Relaxed structures from a DFT study of these cases:
- an O vacancy with added N near the interface of amorphous Al2O3 on amorphous InGa3Zn2O8
- an O vacancy near the interface of amorphous Al2O3 on amorphous InGa3Zn2O8

They can include metastable forms and reference structures, such as a clean host or a free molecule. Learned potentials proposed many of the starting structures, and made any amorphous part.

A periodic cell (Al52Ga30In10NO157Zn20, net moment 1 μB), relaxed in r2SCAN:
270
Lattice="11 0 0 0 11 0 0 0 25.3497" pbc="T T T"
Ga 8.361 3.905 0.225
O 7.862 9.379 0.225
O 0.278 9.907 0.279
In 2.509 3.905 0.433
Zn 7.559 0.333 0.712
Zn 3.597 0.683 0.68
O 5.614 7.199 0.75
Ga 9.581 9.091 0.925
Ga 5.537 5.236 0.958
Ga 3.424 7.343 1.004
O 5.781 3.192 1.208
O 3.679 5.473 1.157
O 8.943 5.465 1.154
In 10.975 6.19 1.246
O 1.504 7.728 1.194
O 8.978 2.822 1.607
O 2.986 2.296 1.68
Zn 10.924 2.869 1.695
O 3.286 10.107 1.724
O 0.359 0.987 1.756
Zn 1.435 9.707 1.899
O 8.98 10.555 2.135
O 6.27 0.355 2.18
O 0.781 4.467 2.327
O 9.863 7.797 2.326
Ga 6.031 2.098 2.623
O 6.004 5.505 2.796
Zn 8.296 6.411 2.758
O 3.915 7.822 2.779
O 7.254 8.001 3.109
Ga 10.289 0.377 3.153
Zn 8.689 3.68 3.268
Ga 5.613 7.288 3.306
Ga 3.842 9.866 3.447
Ga 2.819 2.017 3.461
In 7.285 10.017 3.47
O 0.375 9.83 3.599
O 4.645 2.542 3.875
O 7.279 2.456 3.939
Zn 4.771 4.579 3.905
O 0.953 6.725 3.875
Ga 10.704 8.071 3.963
O 2.852 0.347 4.127
Ga 1.265 4.821 4.078
O 10.015 1.858 4.266
O 8.732 5.248 4.291
Zn 2.798 7.142 4.339
O 5.413 9.782 4.389
O 1.749 2.954 4.582
O 3.108 5.213 4.687
O 8.655 10.688 4.931
O 2.951 8.923 5.04
O 5.152 7.229 5.144
Zn 1.595 10.348 5.131
Ga 8.317 1.532 5.204
Ga 5.491 2.465 5.577
O 5.912 4.275 5.612
O 10.029 8.003 5.64
Zn 10.728 2.906 5.843
O 0.528 4.71 5.828
Ga 4.63 8.865 5.967
O 6.667 1.174 6.138
In 7.831 5.002 6.193
Zn 4.821 5.87 6.401
O 8.784 2.88 6.473
In 2.446 3.877 6.534
Zn 10.754 6.335 6.602
O 4.051 2.458 6.75
In 9.123 9.586 6.7
O 0.544 10.299 6.692
O 4.542 10.462 6.983
O 7.087 9.177 7.199
O 0.966 2.469 7.438
Ga 6.315 10.828 7.404
O 9.203 5.731 7.499
O 1.357 7.056 7.454
O 6.334 6.018 7.642
Zn 1.493 0.592 7.76
O 3.656 5.113 7.755
O 4.231 8.052 7.766
Ga 0.854 8.742 7.766
O 8.834 0.271 8.091
Ga 4.429 1.926 8.467
In 8.029 2.254 8.45
O 10.117 8.84 8.465
O 6.109 1.176 8.718
Zn 2.879 6.741 8.728
Ga 3.861 9.795 8.658
In 6.185 7.838 8.77
O 3.132 0.731 8.881
Ga 5.337 4.858 8.95
O 2.035 9.514 8.895
N 7.094 4.1 9.079
Ga 0.372 2.744 9.207
Zn 8.762 5.157 9.278
O 9.66 3.217 9.545
O 5.483 9.717 9.618
O 0.252 0.873 9.692
O 4.449 3.288 9.691
O 1.595 3.975 9.831
Ga 9.574 10.971 9.803
Ga 9.502 7.939 9.934
O 4.788 6.351 9.956
O 7.766 7.405 10.01
Zn 1.903 0.033 10.357
O 10.03 6.248 10.39
Zn 6.292 0.25 10.57
O 8.194 1.027 10.579
O 2.051 6.947 10.62
Ga 3.042 3.351 10.851
O 9.815 9.505 10.993
In 0.715 5.407 11.202
O 2.996 9.807 11.315
O 2.426 1.74 11.506
In 9.16 2.609 11.679
Zn 7.852 6.319 11.722
Ga 4.435 6.379 11.775
Ga 2.184 8.302 11.892
O 3.526 4.687 12.05
O 5.307 1.034 12.059
O 10.991 3.552 12.076
O 8.187 4.463 12.135
O 6.084 6.898 12.412
Zn 3.669 0.169 12.52
O 10.282 1.053 12.809
Ga 1.057 1.535 12.785
Ga 9.857 9.132 12.85
O 3.493 7.489 12.972
O 8.514 7.849 12.965
O 0.631 8.353 13.003
O 0.663 5.666 13.307
Ga 6.185 1.87 13.403
O 1.963 0.049 13.494
Ga 6.752 8.245 13.533
O 8.03 2.118 13.623
O 5.987 3.681 13.677
Zn 4.107 4.137 13.77
Al 7.828 4.101 13.828
O 6.58 10.042 13.772
Al 0.161 4.077 13.85
O 1.375 2.789 14.035
Al 0.721 7.088 14.285
O 9.719 10.035 14.448
Ga 9.448 0.951 14.58
O 9.537 4.034 14.592
O 7.507 5.619 14.791
Al 3.762 7.522 14.808
O 4.214 5.72 15.008
O 5.527 1.368 15.117
O 5.782 7.628 15.087
O 3.405 9.32 15.093
Al 2.035 10.484 15.134
O 2.115 6.842 15.28
O 10.356 7.298 15.344
Al 6.493 10.851 15.308
O 3.319 3.446 15.514
Al 5.888 5.804 15.62
Al 8.793 6.508 15.723
Al 1.516 2.524 15.811
O 8.082 0.385 15.913
O 10.569 1.918 15.879
O 0.851 4.312 15.858
Al 2.553 5.155 15.852
O 2.337 0.963 16.041
Al 9.978 9.012 15.957
O 0.715 9.671 16.037
O 8.292 8.229 16.088
Al 4.827 2.711 16.163
Al 9.856 3.582 16.375
O 5.856 4.141 16.479
O 5.776 9.819 16.518
Al 6.623 8.228 16.738
Al 4.111 9.375 16.737
O 9.046 5.202 16.931
O 8.158 2.889 16.955
O 4.118 7.663 17.023
O 6.736 6.388 17.177
Al 7.375 4.441 17.362
Al 8.047 1.227 17.475
O 2.655 5.319 17.601
O 4.395 1.965 17.662
O 2.966 10.215 17.656
O 1.636 2.59 17.762
Al 1.213 9.644 17.767
Al 2.771 1.045 17.911
Al 2.944 6.991 18.148
O 10.27 9.141 18.1
O 10.414 3.493 18.189
O 1.485 7.978 18.232
O 6.622 0.637 18.333
Al 1.284 4.356 18.343
O 9.45 0.838 18.483
Al 0.015 1.825 18.526
O 6.934 8.559 18.464
O 0.989 0.236 18.576
O 0.214 5.753 18.59
Al 9.555 5.08 18.948
Al 7.337 6.856 18.93
Al 10.841 7.459 18.952
O 7.6 4.8 19.084
O 9.085 6.889 19.081
Al 5.224 1.581 19.213
Al 9.543 10.268 19.344
Al 6.468 10.085 19.38
O 3.484 0.963 19.671
O 4.817 9.372 19.658
O 3.545 6.815 19.779
O 6.051 2.933 20.133
O 1.976 4.261 20.069
O 6.049 6.461 20.09
O 0.564 1.92 20.242
O 8.049 10.096 20.23
Al 1.081 0.173 20.472
Al 6.235 4.721 20.526
O 5.8 0.484 20.626
Al 4.995 7.849 20.641
O 2.198 9.762 20.592
O 9.873 4.719 20.673
O 0.275 7.521 20.675
Al 3.875 10.498 20.676
Al 3.027 5.512 20.825
O 10.533 10.344 20.769
Al 1.394 3.048 21.248
O 4.457 4.623 21.397
Al 6.654 1.837 21.485
Al 0.126 5.85 21.534
Al 1.818 8.168 21.533
O 6.338 8.592 21.627
O 1.882 6.264 21.93
O 3.679 8.204 21.891
Al 7.696 9.583 21.895
O 8.336 2.358 21.974
O 7.272 4.896 22.034
Al 8.96 4.227 22.145
O 1.098 0.425 22.271
O 2.773 2.465 22.257
O 0.493 3.991 22.398
O 4.004 10.943 22.488
Al 10.716 10.194 22.589
Al 4.213 3.413 22.67
O 9.188 9.07 22.72
O 5.705 2.478 22.849
O 9.861 6.05 22.767
O 7.191 0.111 22.857
Al 2.57 0.838 23.047
O 0.907 8.847 23.038
Al 8.526 1.37 23.464
Al 6.652 5.778 23.451
O 5.077 6.397 23.459
Al 4.287 7.919 23.492
Al 5.462 10.811 23.533
Al 9.32 7.487 23.552
O 10.03 0.49 23.877
O 9.32 3.78 23.943
Al 0.086 3.98 24.075
O 7.653 7.122 24.052
O 5.452 9.152 24.16
O 4.099 3.501 24.432
O 2.955 8.026 24.643
O 2.154 0.566 24.701
Al 5.756 2.609 24.772
O 6.691 4.586 24.831
Al 1.127 8.4 24.783
O 5.171 0.878 24.905
O 7.583 1.928 24.87
O 0.968 5.18 25.001
O 10.338 7.712 24.991
O 0.559 2.609 25.09
Al 6.647 8.204 25.078
Al 0.445 0.762 25.233

A periodic cell (Al52Ga30In10NO157Zn20, charge +1), relaxed in r2SCAN:
270
Lattice="11 0 0 0 11 0 0 0 25.3497" pbc="T T T"
Ga 8.404 3.832 0.22
O 7.879 9.363 0.256
O 0.355 9.892 0.265
In 2.574 3.902 0.442
Zn 7.323 0.262 0.556
Zn 3.683 0.648 0.698
O 5.657 7.2 0.748
Ga 9.639 9.081 0.904
Ga 5.615 5.246 0.996
O 8.997 5.41 1.092
Ga 3.531 7.343 1.05
O 3.755 5.451 1.197
In 0.019 6.164 1.175
O 1.582 7.699 1.195
O 5.883 3.16 1.255
O 9.077 2.734 1.567
Zn 0.005 2.873 1.615
O 0.477 1 1.706
O 3.079 2.277 1.684
O 3.467 10.027 1.723
Zn 1.605 9.687 1.812
O 6.32 0.305 2.209
O 9.101 10.44 2.194
O 0.87 4.456 2.271
O 9.927 7.734 2.27
Ga 6.098 2.049 2.674
Zn 8.353 6.272 2.728
O 6.08 5.513 2.835
O 4.032 7.758 2.881
Ga 10.446 0.321 3.057
Zn 8.815 3.377 3.309
O 7.415 7.873 3.321
In 7.405 9.948 3.426
Ga 2.886 1.987 3.461
Ga 5.723 7.268 3.515
O 0.579 9.826 3.504
Ga 3.976 9.793 3.481
Ga 10.88 8.098 3.799
O 4.697 2.538 3.912
Zn 4.786 4.563 3.858
O 1.089 6.721 3.861
O 7.326 2.294 4.048
Ga 1.303 4.83 4.022
O 3.017 0.317 4.108
O 8.91 5.041 4.185
O 10.003 1.64 4.266
O 5.554 9.658 4.406
Zn 2.889 7.142 4.477
O 1.739 2.911 4.553
O 3.14 5.172 4.72
Zn 1.746 10.312 5.097
O 3.13 8.912 5.152
O 8.465 10.437 5.168
Ga 8.355 1.291 5.344
O 5.292 7.171 5.365
O 5.969 4.317 5.541
O 10.352 8.157 5.518
Ga 5.552 2.495 5.616
Zn 10.858 2.758 5.7
O 0.485 4.703 5.754
In 8.035 4.778 6.039
Ga 4.864 8.898 6.104
O 6.699 1.285 6.367
O 8.984 2.742 6.447
Zn 10.758 6.377 6.383
In 2.404 3.943 6.503
Zn 4.942 5.712 6.492
In 8.684 8.741 6.548
O 0.646 10.517 6.583
O 4.081 2.628 6.801
O 8.896 6.494 7.043
O 4.654 10.535 7.088
O 6.765 8.974 7.265
O 0.982 2.571 7.436
O 1.163 7.211 7.407
Ga 0.666 8.942 7.565
Zn 1.552 0.726 7.664
O 3.422 5.335 7.735
Ga 6.464 10.853 7.67
O 4.223 8.07 7.932
N 7.351 4.457 8.124
O 8.353 0.227 8.165
O 6.137 5.315 8.181
In 7.906 2.365 8.37
O 9.927 9.021 8.352
Ga 4.362 1.938 8.473
Zn 2.568 7.111 8.726
Ga 3.809 9.879 8.671
O 1.964 9.454 8.814
O 3.062 0.748 8.893
O 6.027 1.353 8.889
Zn 8.74 5.533 8.926
Ga 4.585 4.944 9.132
In 5.994 7.879 9.102
Ga 0.239 2.767 9.16
O 9.524 3.279 9.473
O 0.084 0.877 9.57
O 5.473 9.855 9.688
Ga 9.396 10.984 9.711
O 4.271 3.287 9.775
O 1.49 3.957 9.858
O 7.778 7.299 9.917
Ga 9.506 8.031 9.859
O 10.116 6.323 10.043
O 4.644 6.455 10.135
Zn 1.694 10.964 10.259
O 1.935 6.983 10.643
Zn 6.259 0.397 10.68
O 8.149 1.055 10.672
O 9.757 9.537 10.95
Ga 2.839 3.299 10.971
In 0.589 5.437 11.172
O 2.882 9.824 11.243
O 2.27 1.65 11.484
In 9.11 2.644 11.662
Zn 7.782 6.348 11.754
Ga 2.105 8.332 11.906
Ga 4.342 6.391 11.951
O 5.192 1.109 12.128
O 10.903 3.607 12.065
O 8.128 4.51 12.118
O 3.447 4.669 12.092
O 6.027 6.994 12.399
Zn 3.581 0.158 12.467
O 10.217 1.057 12.816
Ga 0.994 1.445 12.846
Ga 9.806 9.177 12.831
O 8.455 7.899 12.91
O 3.4 7.55 13.035
O 0.553 8.367 12.992
O 0.624 5.688 13.28
Ga 6.137 1.901 13.455
O 1.921 10.982 13.515
O 7.984 2.156 13.629
Ga 6.718 8.297 13.57
O 5.951 3.723 13.677
Al 0.136 4.09 13.845
Zn 4.067 4.108 13.804
Al 7.8 4.127 13.825
O 6.55 10.093 13.794
O 1.358 2.784 13.994
Al 0.683 7.099 14.275
O 9.682 10.049 14.445
Ga 9.396 0.97 14.586
O 9.506 4.056 14.582
O 7.479 5.649 14.782
Al 3.716 7.55 14.888
O 4.184 5.741 14.998
O 5.763 7.648 15.105
O 3.401 9.345 15.134
O 5.507 1.399 15.167
Al 2.026 10.483 15.176
O 2.063 6.853 15.294
O 10.319 7.308 15.33
Al 6.464 10.879 15.345
O 3.289 3.454 15.528
Al 5.863 5.822 15.626
Al 8.766 6.518 15.735
Al 1.488 2.533 15.795
O 0.826 4.321 15.802
Al 2.512 5.168 15.847
O 8.063 0.402 15.928
O 10.548 1.938 15.852
Al 9.959 9.023 15.944
O 2.317 0.982 16.041
O 0.688 9.675 16.05
O 8.275 8.248 16.088
Al 4.798 2.735 16.203
Al 9.829 3.591 16.368
O 5.83 4.165 16.49
O 5.767 9.826 16.549
Al 6.622 8.241 16.758
Al 4.104 9.39 16.782
O 9.03 5.21 16.929
O 8.136 2.9 16.956
O 4.076 7.662 17.003
O 6.729 6.4 17.183
Al 7.359 4.451 17.37
Al 8.034 1.242 17.494
O 2.635 5.319 17.592
O 4.371 1.982 17.695
O 2.936 10.232 17.664
O 1.615 2.605 17.757
Al 1.185 9.647 17.785
Al 2.748 1.06 17.924
O 10.271 9.148 18.125
O 10.399 3.502 18.183
Al 2.924 6.986 18.153
O 1.478 7.983 18.247
O 6.611 0.643 18.346
Al 1.288 4.358 18.368
O 9.448 0.858 18.488
Al 0.006 1.842 18.544
O 6.936 8.559 18.484
O 0.976 0.249 18.584
O 0.219 5.753 18.602
Al 7.342 6.857 18.945
Al 9.556 5.08 18.951
Al 10.838 7.461 18.971
O 7.598 4.803 19.09
O 9.087 6.887 19.085
Al 5.217 1.58 19.234
Al 6.474 10.084 19.408
Al 9.563 10.292 19.354
O 4.808 9.374 19.633
O 3.468 0.962 19.693
O 3.565 6.807 19.767
O 6.064 2.924 20.146
O 2.019 4.256 20.065
O 6.064 6.46 20.114
O 8.071 10.122 20.229
O 0.58 1.931 20.252
Al 1.103 0.181 20.479
Al 6.252 4.714 20.539
O 5.801 0.475 20.638
Al 5.01 7.856 20.628
O 2.203 9.754 20.593
O 9.887 4.716 20.67
O 0.277 7.512 20.693
Al 3.878 10.487 20.678
Al 3.062 5.51 20.829
O 10.552 10.359 20.783
Al 1.446 3.042 21.243
O 4.484 4.617 21.413
Al 6.687 1.82 21.487
Al 0.154 5.83 21.535
Al 1.837 8.159 21.529
O 6.356 8.639 21.586
O 8.371 2.352 21.947
O 1.911 6.265 21.923
O 3.706 8.203 21.886
Al 7.739 9.59 21.89
O 7.299 4.877 22.044
Al 8.984 4.205 22.134
O 1.135 0.425 22.283
O 2.811 2.462 22.268
O 0.543 4.002 22.37
O 4.034 10.934 22.49
Al 10.752 10.184 22.594
Al 4.254 3.4 22.682
O 9.22 9.056 22.72
O 9.897 6.009 22.789
O 7.243 0.118 22.853
O 5.737 2.45 22.858
Al 2.611 0.834 23.049
O 0.952 8.84 23.037
Al 8.603 1.412 23.461
Al 6.689 5.758 23.462
O 5.124 6.398 23.453
Al 9.361 7.467 23.54
Al 4.324 7.914 23.485
Al 5.509 10.803 23.493
O 10.079 0.482 23.878
O 9.375 3.698 23.92
Al 0.142 3.966 24.043
O 7.695 7.108 24.047
O 5.505 9.148 24.134
O 4.154 3.464 24.451
O 2.247 0.54 24.712
O 3.022 8.016 24.662
Al 5.816 2.618 24.785
O 6.722 4.565 24.843
Al 1.198 8.379 24.772
O 5.302 0.828 24.936
O 7.625 1.946 24.855
O 0.652 2.594 25.037
O 1.035 5.163 24.964
O 10.392 7.709 24.97
Al 6.681 8.185 25.057
Al 0.52 0.746 25.2

A periodic cell (Al52Ga30In10NO157Zn20, charge +2, net moment 1 μB), relaxed in r2SCAN:
270
Lattice="11 0 0 0 11 0 0 0 25.3497" pbc="T T T"
Ga 8.367 3.873 0.199
O 7.865 9.374 0.235
O 0.282 9.903 0.289
In 2.505 3.901 0.437
Zn 7.571 0.335 0.727
Zn 3.586 0.682 0.693
O 5.609 7.178 0.763
Ga 9.582 9.087 0.941
Ga 5.536 5.219 0.966
Ga 3.417 7.323 1.028
O 8.943 5.435 1.139
O 5.759 3.185 1.207
O 3.676 5.455 1.191
In 10.967 6.179 1.246
O 1.501 7.72 1.219
O 8.983 2.792 1.582
O 2.965 2.295 1.689
Zn 10.931 2.869 1.687
O 3.286 10.106 1.742
O 0.366 0.986 1.756
Zn 1.438 9.7 1.913
O 8.98 10.548 2.14
O 6.267 0.346 2.18
O 0.769 4.469 2.341
O 9.854 7.78 2.339
Ga 6.016 2.087 2.616
Zn 8.286 6.401 2.73
O 6.005 5.49 2.81
O 3.917 7.818 2.799
Ga 10.295 0.369 3.143
O 7.248 7.989 3.109
Zn 8.683 3.671 3.227
Ga 5.612 7.271 3.32
Ga 2.792 2.011 3.468
Ga 3.844 9.872 3.463
In 7.275 10.003 3.465
O 0.364 9.816 3.611
O 4.627 2.53 3.871
O 7.269 2.458 3.929
Zn 4.737 4.559 3.871
O 0.95 6.723 3.915
Ga 10.693 8.059 3.972
O 2.84 0.347 4.144
Ga 1.251 4.828 4.093
O 10.014 1.842 4.258
O 8.751 5.235 4.262
Zn 2.794 7.147 4.344
O 5.411 9.798 4.414
O 1.73 2.958 4.6
O 3.107 5.212 4.712
O 8.64 10.674 4.93
O 2.951 8.921 5.065
Zn 1.585 10.338 5.136
Ga 8.315 1.522 5.177
O 5.173 7.241 5.168
Ga 5.484 2.451 5.559
O 5.901 4.264 5.6
O 10.029 7.982 5.667
Zn 10.755 2.875 5.815
O 0.514 4.711 5.855
Ga 4.628 8.875 5.981
O 6.675 1.18 6.143
In 7.832 4.949 6.127
O 8.79 2.88 6.444
Zn 4.806 5.841 6.36
In 2.437 3.876 6.551
Zn 10.746 6.333 6.609
In 9.129 9.589 6.687
O 0.539 10.315 6.702
O 4.056 2.472 6.752
O 4.554 10.473 7.014
O 7.106 9.169 7.239
O 0.962 2.465 7.448
Ga 6.333 10.826 7.403
O 9.163 5.699 7.477
O 1.306 7.072 7.512
O 6.308 5.972 7.645
Zn 1.523 0.599 7.767
O 3.641 5.138 7.757
O 4.245 8.068 7.793
Ga 0.844 8.778 7.785
O 8.864 0.278 8.055
In 8.078 2.227 8.398
Ga 4.46 1.928 8.452
O 10.107 8.908 8.507
O 6.147 1.197 8.715
Zn 2.889 6.789 8.702
Ga 3.882 9.808 8.693
In 6.208 7.834 8.787
O 3.158 0.764 8.916
Ga 5.294 4.913 8.938
O 2.042 9.559 8.894
N 7.133 4.111 9.035
Ga 0.375 2.767 9.217
Zn 8.863 5.196 9.297
O 9.641 3.267 9.515
O 5.523 9.717 9.637
O 0.248 0.904 9.715
O 4.53 3.314 9.673
O 1.654 3.968 9.796
Ga 9.603 10.932 9.76
O 7.842 7.21 9.941
O 4.838 6.387 9.96
Ga 9.534 7.928 9.953
O 10.213 6.264 10.26
Zn 1.913 0.086 10.377
O 8.229 1.016 10.54
Zn 6.321 0.262 10.573
O 2.21 6.975 10.663
Ga 3.097 3.349 10.833
O 9.782 9.494 11.004
In 0.849 5.435 11.169
O 3.016 9.847 11.312
O 2.454 1.779 11.543
In 9.151 2.579 11.657
Zn 7.763 6.319 11.764
Ga 4.354 6.443 11.751
Ga 2.199 8.366 11.932
O 5.319 1.066 12.035
O 10.995 3.558 11.954
O 3.499 4.714 12.028
O 8.223 4.48 12.111
O 6.026 6.962 12.384
Zn 3.695 0.193 12.533
O 10.302 1.111 12.837
Ga 1.085 1.576 12.825
O 8.479 7.854 12.946
Ga 9.836 9.12 12.855
O 3.468 7.52 13.02
O 0.623 8.355 12.994
O 0.649 5.665 13.277
Ga 6.181 1.897 13.391
O 1.973 0.08 13.496
Ga 6.718 8.278 13.527
O 8.03 2.147 13.605
O 5.988 3.713 13.633
Al 0.061 4.077 13.67
Al 7.828 4.109 13.811
Zn 4.115 4.186 13.755
O 6.568 10.075 13.759
O 1.288 2.883 14.074
Al 0.727 7.079 14.271
O 9.716 10.047 14.433
Ga 9.451 0.969 14.589
O 9.556 4.061 14.583
O 7.511 5.626 14.771
Al 3.753 7.533 14.854
O 4.221 5.735 15.018
O 5.524 1.391 15.097
O 5.795 7.642 15.089
O 3.394 9.345 15.087
Al 2.024 10.499 15.136
O 2.099 6.816 15.29
O 10.355 7.303 15.317
Al 6.492 10.877 15.3
O 3.308 3.458 15.492
Al 5.898 5.815 15.614
Al 8.796 6.51 15.707
Al 1.47 2.53 15.844
O 8.084 0.402 15.904
O 10.561 1.927 15.892
Al 2.575 5.149 15.882
Al 9.975 9.017 15.931
O 2.321 0.979 16.033
O 0.704 9.676 16.039
Al 4.818 2.727 16.147
O 0.873 4.302 16.145
O 8.303 8.234 16.081
Al 9.881 3.602 16.389
O 5.863 4.147 16.461
O 5.785 9.839 16.515
Al 6.635 8.242 16.728
Al 4.115 9.414 16.721
O 8.168 2.9 16.943
O 9.057 5.218 16.93
O 4.101 7.693 16.975
O 6.743 6.395 17.174
Al 7.382 4.445 17.35
Al 8.056 1.24 17.473
O 4.391 1.969 17.64
O 2.704 5.34 17.627
O 2.956 10.221 17.655
O 1.618 2.535 17.805
Al 1.206 9.646 17.767
Al 2.767 1.051 17.911
Al 2.961 7.019 18.126
O 10.259 9.115 18.105
O 10.383 3.481 18.23
Al 1.253 4.349 18.214
O 1.476 7.973 18.242
O 6.628 0.648 18.334
O 9.444 0.825 18.495
O 6.951 8.564 18.457
O 0.967 0.206 18.611
Al 0.007 1.816 18.565
O 0.208 5.739 18.663
Al 7.336 6.856 18.929
Al 10.821 7.449 18.884
Al 9.54 5.041 18.992
O 7.601 4.795 19.08
O 9.091 6.877 19.141
Al 5.22 1.594 19.187
Al 6.475 10.089 19.365
Al 9.537 10.255 19.351
O 3.486 0.979 19.657
O 3.577 6.845 19.747
O 4.832 9.369 19.672
O 1.965 4.231 20.002
O 6.033 2.934 20.131
O 6.053 6.458 20.089
O 8.042 10.094 20.248
O 0.532 1.891 20.289
Al 1.076 0.149 20.489
Al 6.212 4.72 20.516
O 5.77 0.479 20.616
O 2.241 9.774 20.612
O 9.821 4.645 20.727
Al 3.025 5.486 20.681
O 0.269 7.515 20.692
Al 5 7.845 20.654
Al 3.925 10.545 20.672
O 10.554 10.249 20.772
Al 1.428 3.039 21.212
O 4.411 4.629 21.374
Al 6.606 1.823 21.485
Al 0.065 5.718 21.58
Al 1.885 8.264 21.588
O 1.8 6.34 21.71
O 6.331 8.558 21.661
O 3.685 8.154 21.928
Al 7.682 9.558 21.908
O 8.296 2.303 21.968
O 7.23 4.871 22.037
Al 8.848 4.104 22.134
O 2.779 2.434 22.236
O 1.088 0.389 22.288
O 0.618 4.06 22.394
O 4.007 10.924 22.498
Al 10.704 10.18 22.615
Al 4.192 3.42 22.665
O 9.183 9.056 22.729
O 5.685 2.485 22.846
O 9.886 6.076 22.803
O 7.162 0.079 22.869
Al 2.568 0.822 23.051
O 0.913 8.832 23.053
Al 8.492 1.312 23.467
Al 6.645 5.765 23.467
O 5.058 6.348 23.484
Al 4.301 7.885 23.53
Al 9.308 7.486 23.586
Al 5.446 10.784 23.566
O 10.012 0.468 23.878
O 9.33 3.757 23.893
Al 0.094 3.985 24.056
O 7.641 7.11 24.07
O 5.443 9.129 24.193
O 4.08 3.503 24.427
O 2.154 0.562 24.706
O 2.945 7.988 24.655
Al 5.738 2.607 24.769
O 6.696 4.561 24.831
Al 1.125 8.392 24.811
O 5.156 0.877 24.912
O 7.573 1.92 24.862
O 0.969 5.181 24.997
O 10.336 7.715 25.015
O 0.549 2.608 25.071
Al 6.65 8.193 25.111
Al 0.446 0.759 25.236
